Relaxed structures: F-43m GaP(100) on I41/a SrMoO4(001)

2 cells of GaP(100) on 1 of SrMoO4(001), with [001] along [100]; the film is strained by −0.8% and −0.8% in the plane and +0.8% along its normal. The learned potential PET-MAD placed the film on the substrate, for up to three pairs of terminations. DFT then relaxed up to 6 Å on each side of the interface, with the rest of the substrate held and the rest of the film rigid, and the same atoms of each slab alone.

The strained slab of F-43m GaP(100) alone (14 Ga and 14 P atoms), relaxed in r2SCAN+rVV10:
28
Lattice="5.3917 0 0 0 5.3917 0 0 0 30.24" pbc="T T F"
Ga 0.012 2.677 6.607
P 3.868 1.142 6.805
P 1.546 4.212 6.805
Ga 2.707 2.677 8.265
Ga 0.011 5.373 8.265
P 1.357 1.33 9.651
P 4.057 4.023 9.651
Ga 0.012 2.677 11.02
Ga 2.708 5.373 11.016
P 4.056 1.328 12.385
P 1.361 4.024 12.385
Ga 2.708 2.676 13.754
Ga 0.013 5.372 13.754
P 1.361 1.328 15.123
P 4.056 4.024 15.123
Ga 0.013 2.676 16.492
Ga 2.708 5.372 16.492
P 4.056 1.328 17.861
P 1.361 4.024 17.861
Ga 2.712 2.679 19.223
Ga 0.016 5.374 19.233
P 1.365 1.337 20.588
P 4.052 4.025 20.586
Ga 0.013 2.683 21.982
Ga 2.709 5.375 21.981
P 4.241 1.15 23.435
P 1.171 4.22 23.437
Ga 2.701 2.68 23.574

The interface (14 Ga, 7 Mo, 28 O, 14 P and 7 Sr atoms), relaxed in r2SCAN+rVV10:
70
Lattice="5.3917 0 0 0 5.3917 0 0 0 53.76" pbc="T T F"
O 4.553 1.185 6.699
O 0.833 4.214 6.697
Mo 5.388 0.002 7.686
Sr 2.691 2.696 7.666
O 1.288 0.849 8.607
O 4.1 4.542 8.606
O 4.12 1.903 9.625
O 1.27 3.488 9.626
Sr 2.694 0 10.592
Mo 5.391 2.695 10.584
O 0.76 1.437 11.572
O 4.63 3.954 11.571
O 3.457 1.424 12.593
O 1.934 3.968 12.593
Sr 0 0 13.573
Mo 2.696 2.696 13.573
O 1.424 1.934 14.553
O 3.968 3.457 14.553
O 3.968 0.761 15.566
O 1.424 4.63 15.566
Mo 2.696 0 16.546
Sr 0 2.696 16.546
O 1.934 1.272 17.526
O 3.457 4.12 17.526
O 4.63 1.272 18.54
O 0.761 4.12 18.54
Mo 0 0 19.52
Sr 2.696 2.696 19.52
O 1.272 0.761 20.5
O 4.12 4.63 20.5
O 4.071 1.95 21.506
O 1.372 3.405 21.538
Mo 0.006 2.693 22.433
Sr 2.663 0.054 22.553
O 4.778 4.05 23.362
O 0.621 1.398 23.463
O 3.219 1.781 24.93
O 2.591 4.473 24.876
Sr 4.993 0.005 25.457
O 0.656 2.977 25.918
Mo 2.411 3.02 25.899
O 3.412 3.588 27.381
P 1.585 0.788 27.524
Ga 2.678 4.641 28.797
Ga 0.391 1.64 29.175
P 4.133 0.467 30.284
P 1.476 3.301 30.342
Ga 2.832 1.882 31.662
Ga 0.113 4.599 31.725
P 1.477 0.558 33.065
P 4.162 3.225 33.059
Ga 0.122 1.89 34.43
Ga 2.818 4.586 34.43
P 4.166 0.542 35.799
P 1.47 3.238 35.799
Ga 2.818 1.89 37.167
Ga 0.122 4.586 37.167
P 1.47 0.542 38.536
P 4.166 3.238 38.536
Ga 0.122 1.89 39.905
Ga 2.818 4.586 39.905
P 4.164 0.545 41.282
P 1.471 3.237 41.252
Ga 2.799 1.91 42.639
Ga 0.14 4.567 42.628
P 1.465 0.538 44.021
P 4.166 3.245 44.022
Ga 5.194 1.571 45.314
Ga 3.139 4.908 45.323
P 4.132 0.586 47.014

The strained slab of F-43m GaP(100) alone (14 Ga and 14 P atoms), relaxed in r2SCAN+rVV10:
28
Lattice="5.3917 0 0 0 5.3917 0 0 0 33.6" pbc="T T F"
P 1.446 0.527 6.946
Ga 0.437 1.544 8.64
Ga 2.463 4.91 8.639
P 4.145 0.531 9.94
P 1.45 3.227 9.941
Ga 2.808 1.89 11.328
Ga 0.088 4.562 11.327
P 1.448 0.53 12.689
P 4.144 3.226 12.703
Ga 0.099 1.877 14.062
Ga 2.794 4.572 14.062
P 4.142 0.529 15.431
P 1.447 3.224 15.431
Ga 2.794 1.877 16.8
Ga 0.099 4.572 16.8
P 1.447 0.529 18.169
P 4.142 3.224 18.169
Ga 0.099 1.877 19.538
Ga 2.794 4.572 19.538
P 4.141 0.531 20.915
P 1.447 3.223 20.885
Ga 2.775 1.896 22.272
Ga 0.116 4.554 22.261
P 1.441 0.525 23.654
P 4.142 3.231 23.654
Ga 5.17 1.557 24.946
Ga 3.115 4.894 24.955
P 4.108 0.572 26.646
